Relaxed structures from a DFT study of H on N's site at the threading edge (a-type) dislocation in GaN (P63mc)

They can include metastable forms and reference structures, such as a clean host or a free molecule. Learned potentials proposed many of the starting structures, and made any amorphous part.

The defect in the dipole's cell (Ga340HN339), relaxed in r2SCAN:
680
Lattice="27.1054 0 -0.0001 1.511 27.6512 -0.0001 0 0 10.3674" pbc="T T T"
Ga 22.859 1.597 0
Ga 26.249 1.758 0.002
Ga 2.557 1.941 0.001
Ga 4.121 4.738 0.001
Ga 7.867 4.753 0
Ga 21.073 9.781 0.001
Ga 24.16 9.859 0.003
Ga 27.193 10.045 0.003
Ga 19.52 12.559 0
Ga 22.574 12.585 0.004
Ga 25.59 12.764 0.006
Ga 1.442 13.056 0.002
Ga 4.45 13.263 0
Ga 24.033 15.468 0.012
Ga 26.984 15.768 0.006
Ga 2.896 15.972 0.006
Ga 9.041 16.011 0.001
Ga 5.967 16.053 0.002
Ga 19.601 18.084 0.017
Ga 22.471 18.16 0.015
Ga 25.353 18.487 0.006
Ga 1.288 18.686 0.01
Ga 10.61 18.745 -0.001
Ga 4.384 18.796 0.006
Ga 7.503 18.815 0.002
Ga 23.401 21.118 0.019
Ga 26.599 21.351 0.016
Ga 2.693 21.497 0.007
Ga 5.902 21.562 0.002
Ga 21.078 23.642 0.009
Ga 24.575 23.923 0.014
Ga 27.97 24.117 0.007
Ga 4.207 24.253 0.003
Ga 7.507 24.291 -0.001
Ga 22.724 26.477 0
Ga 26.149 26.671 0.006
Ga 2.45 26.852 0.004
Ga 5.838 27.001 0
N 17.977 9.819 1.944
N 21.075 9.786 1.945
N 24.167 9.864 1.947
N 14.906 9.953 1.945
N 11.877 10.141 1.943
N 27.208 10.055 1.946
N 3.034 10.376 1.926
N 8.942 10.415 1.924
N 5.987 10.648 1.901
N 19.524 12.57 1.935
N 22.569 12.593 1.938
N 16.5 12.706 1.937
N 25.58 12.778 1.945
N 13.505 12.911 1.941
N 1.434 13.067 1.941
N 10.53 13.132 1.936
N 4.436 13.292 1.932
N 7.525 13.311 1.93
N 21.032 15.308 1.915
N 18.041 15.434 1.923
N 24.023 15.478 1.945
N 15.075 15.68 1.936
N 26.975 15.784 1.948
N 12.081 15.876 1.939
N 2.887 15.99 1.944
N 9.054 16.029 1.939
N 5.969 16.067 1.942
N 19.57 18.13 1.911
N 22.491 18.128 1.936
N 16.674 18.433 1.922
N 13.671 18.619 1.936
N 4.386 18.803 1.949
N 7.508 18.822 1.946
N 10.614 18.757 1.942
N 18.555 21.136 1.91
N 15.462 21.3 1.939
N 12.298 21.451 1.946
N 19.522 1.525 1.963
N 16.196 1.582 1.963
N 22.856 1.571 1.966
N 12.821 1.743 1.961
N 26.251 1.73 1.966
N 2.562 1.915 1.968
N 9.424 1.926 1.965
N 5.997 2.091 1.974
N 17.883 4.276 1.958
N 21.163 4.263 1.96
N 24.47 4.336 1.962
N 14.59 4.368 1.959
N 0.729 4.498 1.965
N 11.246 4.533 1.962
N 4.168 4.71 1.973
N 7.82 4.726 1.972
N 19.524 7.011 1.953
N 22.731 7.034 1.954
N 16.324 7.074 1.953
N 25.951 7.147 1.956
N 13.123 7.209 1.954
N 2.091 7.361 1.954
N 9.894 7.409 1.952
N 5.211 7.795 1.952
N 6.78 7.805 1.952
N 25.372 18.502 1.951
N 1.293 18.698 1.952
N 23.507 21.18 1.969
N 26.612 21.35 1.971
N 2.697 21.491 1.96
N 9.108 21.541 1.951
N 5.904 21.556 1.955
N 21.033 23.62 1.981
N 17.505 23.876 1.953
N 24.577 23.904 1.98
N 14.127 24.064 1.954
N 27.972 24.091 1.968
N 4.207 24.232 1.963
N 10.803 24.216 1.957
N 7.508 24.275 1.96
N 19.352 26.449 1.968
N 22.716 26.451 1.971
N 15.941 26.632 1.96
N 26.148 26.64 1.97
N 2.449 26.822 1.967
N 12.553 26.816 1.96
N 5.835 26.975 1.967
N 9.18 26.973 1.965
Ga 19.925 19.961 2.482
Ga 22.16 19.961 2.476
Ga 17.853 0.664 2.589
Ga 21.193 0.664 2.591
Ga 14.474 0.823 2.588
Ga 24.588 0.825 2.595
Ga 0.89 1.006 2.596
Ga 11.086 1.005 2.591
Ga 4.309 1.177 2.592
Ga 7.681 1.177 2.59
Ga 16.22 3.433 2.589
Ga 19.521 3.375 2.591
Ga 22.829 3.42 2.592
Ga 12.884 3.586 2.589
Ga 26.184 3.567 2.594
Ga 2.482 3.755 2.598
Ga 9.5 3.77 2.595
Ga 5.995 3.97 2.597
Ga 17.91 6.121 2.591
Ga 21.134 6.107 2.592
Ga 14.688 6.214 2.589
Ga 24.371 6.178 2.592
Ga 0.526 6.335 2.592
Ga 11.451 6.375 2.589
Ga 3.816 6.533 2.593
Ga 8.175 6.552 2.592
Ga 16.403 8.916 2.593
Ga 19.52 8.851 2.593
Ga 22.648 8.872 2.595
Ga 25.753 8.984 2.597
Ga 13.324 9.054 2.593
Ga 1.698 9.187 2.599
Ga 10.29 9.242 2.595
Ga 4.609 9.552 2.591
Ga 7.376 9.568 2.589
Ga 21.056 11.615 2.593
Ga 17.979 11.652 2.591
Ga 24.128 11.697 2.596
Ga 14.943 11.796 2.59
Ga 27.15 11.898 2.597
Ga 11.943 11.992 2.59
Ga 3.005 12.197 2.594
Ga 8.97 12.236 2.591
Ga 5.985 12.404 2.592
Ga 19.512 14.386 2.586
Ga 22.572 14.41 2.593
Ga 16.494 14.538 2.585
Ga 25.583 14.61 2.599
Ga 13.516 14.759 2.586
Ga 1.437 14.899 2.597
Ga 10.523 14.963 2.59
Ga 4.445 15.096 2.596
Ga 7.503 15.116 2.594
Ga 21.047 17.101 2.576
Ga 18.044 17.251 2.569
Ga 24.021 17.299 2.604
Ga 15.112 17.524 2.581
Ga 26.942 17.622 2.599
Ga 12.102 17.713 2.587
Ga 2.865 17.812 2.599
Ga 5.951 17.888 2.595
Ga 9.045 17.852 2.591
Ga 16.945 20.25 2.571
Ga 25.112 20.315 2.616
Ga 1.139 20.521 2.602
Ga 13.833 20.45 2.58
Ga 4.317 20.63 2.595
Ga 10.679 20.587 2.586
Ga 7.502 20.65 2.591
Ga 19.16 22.913 2.56
Ga 22.937 22.919 2.61
Ga 15.749 23.119 2.575
Ga 26.337 23.161 2.597
Ga 2.573 23.317 2.594
Ga 12.423 23.282 2.582
Ga 5.868 23.389 2.591
Ga 9.141 23.375 2.588
Ga 21.036 25.529 2.585
Ga 17.599 25.712 2.583
Ga 24.482 25.73 2.598
Ga 14.203 25.898 2.586
Ga 27.894 25.918 2.597
Ga 4.172 26.069 2.593
Ga 7.507 26.117 2.59
Ga 10.835 26.056 2.588
N 17.914 6.124 4.544
N 21.127 6.112 4.545
N 14.712 6.213 4.543
N 24.346 6.182 4.545
N 0.445 6.325 4.542
N 11.535 6.362 4.54
N 3.559 6.491 4.522
N 8.437 6.509 4.521
N 19.516 8.844 4.538
N 16.404 8.905 4.536
N 22.641 8.865 4.539
N 13.341 9.038 4.535
N 25.738 8.971 4.538
N 1.659 9.168 4.534
N 10.332 9.219 4.532
N 4.537 9.537 4.503
N 7.451 9.552 4.502
N 17.968 11.634 4.53
N 21.055 11.6 4.533
N 24.136 11.678 4.535
N 14.936 11.779 4.532
N 27.154 11.883 4.537
N 11.939 11.972 4.533
N 3.001 12.191 4.526
N 8.976 12.23 4.523
N 5.987 12.368 4.513
N 19.499 14.356 4.519
N 22.584 14.378 4.526
N 16.487 14.525 4.524
N 25.588 14.601 4.537
N 13.509 14.741 4.531
N 1.443 14.888 4.536
N 10.517 14.952 4.53
N 4.451 15.08 4.53
N 7.497 15.099 4.528
N 21.045 17.018 4.492
N 18.065 17.241 4.495
N 23.987 17.299 4.536
N 15.133 17.513 4.526
N 26.923 17.612 4.544
N 12.108 17.703 4.533
N 2.859 17.804 4.542
N 9.043 17.843 4.536
N 5.948 17.882 4.538
N 21.809 19.88 4.543
N 17.1 20.245 4.522
N 13.885 20.446 4.538
N 4.3 20.633 4.55
N 10.693 20.587 4.542
N 7.501 20.653 4.545
N 19.194 22.944 4.535
N 15.773 23.129 4.545
N 12.432 23.293 4.547
N 9.142 23.388 4.549
N 17.848 0.689 4.557
N 21.196 0.69 4.559
N 14.473 0.848 4.552
N 24.586 0.852 4.559
N 0.888 1.034 4.56
N 11.087 1.029 4.555
N 4.314 1.21 4.563
N 7.677 1.208 4.561
N 16.22 3.449 4.551
N 19.52 3.391 4.552
N 22.827 3.439 4.553
N 12.892 3.601 4.551
N 26.175 3.587 4.554
N 2.469 3.769 4.562
N 9.514 3.781 4.559
N 5.996 4.029 4.573
N 20.239 19.867 4.574
N 24.945 20.306 4.572
N 28.191 20.521 4.557
N 22.866 22.952 4.581
N 26.309 23.175 4.564
N 2.563 23.334 4.558
N 5.865 23.403 4.552
N 21.033 25.566 4.565
N 17.601 25.737 4.552
N 24.472 25.753 4.566
N 14.205 25.92 4.551
N 27.888 25.944 4.561
N 4.174 26.096 4.559
N 7.506 26.138 4.555
N 10.832 26.08 4.553
Ga 4.882 7.714 5.087
Ga 7.109 7.727 5.086
Ga 19.636 18.071 5.141
Ga 18.789 21.136 5.117
Ga 19.523 1.547 5.181
Ga 16.193 1.607 5.18
Ga 22.859 1.599 5.184
Ga 12.822 1.767 5.18
Ga 26.248 1.756 5.185
Ga 2.555 1.939 5.185
Ga 9.428 1.948 5.181
Ga 5.995 2.125 5.18
Ga 17.884 4.289 5.18
Ga 21.162 4.279 5.181
Ga 14.596 4.382 5.178
Ga 24.463 4.354 5.181
Ga 0.708 4.511 5.179
Ga 11.265 4.543 5.175
Ga 4.12 4.737 5.185
Ga 7.867 4.753 5.184
Ga 19.523 7.014 5.181
Ga 22.718 7.038 5.182
Ga 16.336 7.074 5.179
Ga 25.907 7.148 5.181
Ga 13.168 7.207 5.177
Ga 1.943 7.354 5.181
Ga 10.043 7.398 5.178
Ga 17.974 9.809 5.183
Ga 21.073 9.778 5.185
Ga 14.91 9.941 5.181
Ga 24.162 9.856 5.187
Ga 27.192 10.047 5.187
Ga 11.894 10.127 5.182
Ga 3.01 10.375 5.181
Ga 8.967 10.412 5.178
Ga 5.988 10.573 5.168
Ga 19.518 12.549 5.183
Ga 22.578 12.574 5.189
Ga 16.493 12.691 5.18
Ga 25.586 12.77 5.189
Ga 13.497 12.892 5.179
Ga 1.441 13.059 5.186
Ga 10.523 13.12 5.181
Ga 4.449 13.264 5.184
Ga 7.511 13.283 5.183
Ga 21.038 15.264 5.188
Ga 18.046 15.419 5.176
Ga 24.017 15.476 5.192
Ga 15.07 15.659 5.176
Ga 26.979 15.771 5.192
Ga 12.073 15.859 5.181
Ga 2.894 15.973 5.19
Ga 9.042 16.012 5.184
Ga 5.966 16.054 5.186
Ga 22.414 18.132 5.203
Ga 16.717 18.409 5.173
Ga 25.33 18.48 5.209
Ga 13.687 18.602 5.178
Ga 1.272 18.684 5.196
Ga 10.615 18.745 5.183
Ga 4.377 18.795 5.19
Ga 7.503 18.815 5.186
Ga 23.204 21.121 5.226
Ga 15.547 21.29 5.167
Ga 26.511 21.337 5.193
Ga 12.324 21.449 5.177
Ga 2.662 21.492 5.19
Ga 9.111 21.544 5.182
Ga 5.893 21.56 5.186
Ga 21.044 23.688 5.19
Ga 17.517 23.898 5.178
Ga 24.555 23.91 5.198
Ga 14.134 24.079 5.176
Ga 27.956 24.104 5.191
Ga 4.201 24.248 5.186
Ga 10.803 24.231 5.18
Ga 7.505 24.289 5.183
Ga 19.349 26.483 5.179
Ga 22.722 26.486 5.186
Ga 15.94 26.66 5.18
Ga 26.144 26.665 5.19
Ga 2.446 26.847 5.188
Ga 12.552 26.84 5.18
Ga 5.836 26.998 5.184
Ga 9.175 26.996 5.181
N 19.522 1.524 7.147
N 16.196 1.582 7.147
N 12.821 1.743 7.146
N 26.251 1.729 7.15
N 9.424 1.926 7.149
N 17.883 4.276 7.142
N 21.163 4.263 7.143
N 24.469 4.335 7.146
N 14.59 4.368 7.143
N 0.729 4.497 7.148
N 11.246 4.533 7.146
N 19.524 7.011 7.137
N 22.731 7.034 7.138
N 16.324 7.074 7.136
N 25.951 7.147 7.14
N 13.123 7.209 7.137
N 2.09 7.362 7.137
N 9.894 7.409 7.136
N 5.211 7.796 7.135
N 6.78 7.805 7.135
N 17.976 9.819 7.128
N 21.075 9.786 7.129
N 24.167 9.865 7.131
N 14.906 9.953 7.128
N 11.877 10.141 7.127
N 27.208 10.056 7.129
N 3.033 10.376 7.109
N 8.942 10.415 7.107
N 5.987 10.649 7.085
N 19.523 12.569 7.119
N 22.569 12.592 7.124
N 16.5 12.706 7.121
N 25.579 12.78 7.127
N 13.505 12.911 7.124
N 1.434 13.068 7.125
N 10.53 13.132 7.12
N 4.436 13.292 7.115
N 7.525 13.312 7.114
N 21.031 15.307 7.111
N 18.041 15.436 7.109
N 24.019 15.481 7.121
N 15.074 15.68 7.119
N 26.973 15.785 7.132
N 12.081 15.876 7.122
N 2.885 15.99 7.128
N 9.054 16.029 7.123
N 5.968 16.068 7.125
N 19.561 18.109 7.063
N 22.472 18.147 7.114
N 16.675 18.433 7.108
N 25.363 18.5 7.141
N 13.67 18.619 7.119
N 1.288 18.697 7.136
N 4.384 18.803 7.133
N 7.507 18.822 7.13
N 10.614 18.757 7.126
N 18.558 21.145 7.068
N 23.431 21.15 7.148
N 15.468 21.3 7.114
N 26.594 21.349 7.136
N 2.69 21.49 7.14
N 9.108 21.541 7.134
N 12.3 21.451 7.127
N 5.902 21.556 7.137
N 17.507 23.873 7.146
N 14.127 24.063 7.137
N 4.206 24.231 7.147
N 10.803 24.215 7.14
N 7.508 24.275 7.143
N 15.941 26.631 7.145
N 12.553 26.816 7.144
N 9.18 26.973 7.148
N 22.855 1.57 7.15
N 2.562 1.915 7.152
N 5.997 2.091 7.157
N 4.168 4.709 7.156
N 7.82 4.726 7.155
N 21.021 23.616 7.169
N 24.573 23.894 7.161
N 27.97 24.088 7.151
N 19.352 26.449 7.151
N 22.714 26.448 7.157
N 26.146 26.637 7.153
N 2.449 26.82 7.15
N 5.834 26.974 7.15
Ga 19.979 19.962 7.36
Ga 16.95 20.252 7.742
Ga 17.853 0.663 7.773
Ga 21.192 0.661 7.776
Ga 14.475 0.822 7.772
Ga 24.587 0.823 7.779
Ga 0.89 1.005 7.779
Ga 11.086 1.005 7.774
Ga 4.309 1.176 7.775
Ga 7.681 1.177 7.773
Ga 16.221 3.433 7.773
Ga 19.521 3.375 7.775
Ga 22.829 3.419 7.776
Ga 12.885 3.586 7.773
Ga 26.184 3.567 7.777
Ga 2.482 3.755 7.781
Ga 9.5 3.77 7.778
Ga 5.995 3.97 7.781
Ga 17.91 6.12 7.775
Ga 21.134 6.106 7.776
Ga 14.688 6.214 7.773
Ga 24.371 6.177 7.776
Ga 0.526 6.334 7.776
Ga 11.451 6.375 7.773
Ga 3.816 6.533 7.777
Ga 8.175 6.552 7.776
Ga 16.402 8.915 7.776
Ga 19.519 8.85 7.777
Ga 22.647 8.872 7.779
Ga 25.753 8.984 7.781
Ga 13.324 9.054 7.776
Ga 1.697 9.188 7.782
Ga 10.29 9.242 7.779
Ga 4.609 9.552 7.774
Ga 7.376 9.568 7.773
Ga 21.056 11.615 7.777
Ga 17.978 11.651 7.775
Ga 24.128 11.697 7.781
Ga 14.943 11.796 7.773
Ga 27.148 11.899 7.78
Ga 11.942 11.992 7.773
Ga 3.004 12.197 7.778
Ga 8.97 12.236 7.774
Ga 5.985 12.404 7.776
Ga 19.508 14.385 7.772
Ga 22.574 14.41 7.779
Ga 16.493 14.538 7.767
Ga 25.579 14.613 7.782
Ga 13.516 14.758 7.769
Ga 1.436 14.899 7.781
Ga 10.523 14.964 7.773
Ga 4.444 15.096 7.78
Ga 7.503 15.116 7.777
Ga 21.032 17.106 7.76
Ga 18.046 17.254 7.757
Ga 24.005 17.3 7.792
Ga 15.111 17.524 7.763
Ga 26.938 17.622 7.789
Ga 12.101 17.713 7.77
Ga 2.862 17.813 7.783
Ga 5.95 17.888 7.778
Ga 9.045 17.853 7.775
Ga 25.098 20.321 7.791
Ga 1.13 20.522 7.779
Ga 13.834 20.451 7.758
Ga 4.314 20.63 7.776
Ga 10.679 20.587 7.768
Ga 7.501 20.65 7.773
Ga 19.155 22.892 7.764
Ga 22.934 22.913 7.803
Ga 15.748 23.118 7.757
Ga 26.337 23.158 7.783
Ga 2.573 23.316 7.777
Ga 12.423 23.281 7.765
Ga 5.867 23.388 7.775
Ga 9.14 23.375 7.771
Ga 21.032 25.523 7.774
Ga 17.6 25.71 7.767
Ga 24.48 25.724 7.781
Ga 14.203 25.897 7.769
Ga 27.893 25.917 7.78
Ga 4.172 26.069 7.776
Ga 7.506 26.117 7.773
Ga 10.835 26.056 7.771
Ga 22.177 19.923 7.928
N 17.85 0.679 9.741
N 21.194 0.684 9.743
N 14.476 0.842 9.736
N 24.587 0.857 9.742
N 0.89 1.038 9.743
N 11.087 1.03 9.738
N 4.315 1.212 9.746
N 7.677 1.209 9.744
N 16.222 3.446 9.735
N 19.52 3.388 9.736
N 22.826 3.438 9.737
N 12.893 3.599 9.735
N 26.176 3.588 9.738
N 2.469 3.771 9.745
N 9.515 3.781 9.743
N 17.914 6.124 9.728
N 21.127 6.112 9.729
N 14.713 6.213 9.726
N 24.345 6.182 9.729
N 0.444 6.326 9.726
N 11.536 6.361 9.723
N 3.559 6.491 9.706
N 8.438 6.509 9.705
N 19.516 8.845 9.722
N 16.405 8.906 9.72
N 22.64 8.867 9.723
N 13.341 9.037 9.719
N 25.736 8.972 9.722
N 1.66 9.166 9.717
N 10.332 9.218 9.715
N 4.537 9.537 9.686
N 7.451 9.552 9.686
N 17.971 11.638 9.715
N 21.054 11.605 9.716
N 24.132 11.683 9.72
N 14.936 11.778 9.715
N 27.157 11.877 9.72
N 11.938 11.971 9.717
N 3.002 12.189 9.709
N 8.976 12.229 9.707
N 5.987 12.367 9.696
N 19.501 14.37 9.704
N 22.578 14.396 9.712
N 16.482 14.523 9.706
N 25.598 14.587 9.72
N 13.505 14.737 9.714
N 1.448 14.884 9.72
N 10.515 14.95 9.714
N 4.454 15.078 9.714
N 7.497 15.098 9.712
N 21.026 17.092 9.683
N 18.052 17.246 9.689
N 24.025 17.264 9.717
N 15.113 17.504 9.707
N 26.946 17.605 9.729
N 12.099 17.699 9.716
N 2.87 17.801 9.725
N 9.041 17.842 9.719
N 5.952 17.88 9.721
N 16.977 20.246 9.698
N 25.121 20.325 9.738
N 13.845 20.445 9.717
N 1.144 20.524 9.735
N 4.319 20.633 9.731
N 10.681 20.586 9.724
N 7.503 20.653 9.727
N 19.188 22.845 9.737
N 15.757 23.129 9.729
N 2.574 23.339 9.741
N 12.426 23.295 9.73
N 5.869 23.405 9.736
N 9.141 23.389 9.733
N 17.608 25.719 9.736
N 24.482 25.762 9.747
N 14.204 25.922 9.734
N 27.895 25.953 9.744
N 4.177 26.1 9.742
N 7.507 26.14 9.738
N 10.832 26.082 9.737
N 5.997 4.03 9.757
N 22.175 19.884 9.795
N 22.919 22.959 9.766
N 26.335 23.188 9.751
N 21.032 25.536 9.752
H 19.606 19.74 9.854
Ga 4.883 7.714 10.271
Ga 7.109 7.727 10.27
Ga 19.522 1.544 10.365
Ga 16.195 1.603 10.364
Ga 12.824 1.765 10.364
Ga 9.428 1.948 10.365
Ga 5.996 2.126 10.364
Ga 17.884 4.288 10.364
Ga 21.161 4.278 10.365
Ga 14.597 4.381 10.361
Ga 24.462 4.354 10.365
Ga 0.708 4.512 10.363
Ga 11.266 4.542 10.359
Ga 19.523 7.015 10.365
Ga 22.717 7.038 10.366
Ga 16.337 7.074 10.363
Ga 25.906 7.149 10.364
Ga 13.169 7.206 10.36
Ga 1.943 7.353 10.365
Ga 10.043 7.397 10.362
Ga 17.975 9.812 10.366
Ga 14.91 9.941 10.365
Ga 11.894 10.125 10.365
Ga 3.01 10.374 10.364
Ga 8.967 10.411 10.362
Ga 5.988 10.572 10.352
Ga 16.492 12.691 10.364
Ga 13.496 12.89 10.363
Ga 10.523 13.118 10.365
Ga 7.511 13.282 10.366
Ga 21.034 15.302 10.361
Ga 18.038 15.418 10.359
Ga 15.064 15.655 10.36
Ga 12.07 15.857 10.364
Ga 16.683 18.407 10.352
Ga 13.673 18.601 10.361
Ga 18.624 21.076 10.351
Ga 15.481 21.297 10.354
Ga 9.108 21.545 10.366
Ga 12.303 21.452 10.361
Ga 17.509 23.88 10.359
Ga 14.127 24.085 10.361
Ga 10.8 24.233 10.363
Ga 19.354 26.47 10.364
Ga 15.942 26.654 10.363
Ga 12.551 26.842 10.364
Ga 9.175 26.998 10.365
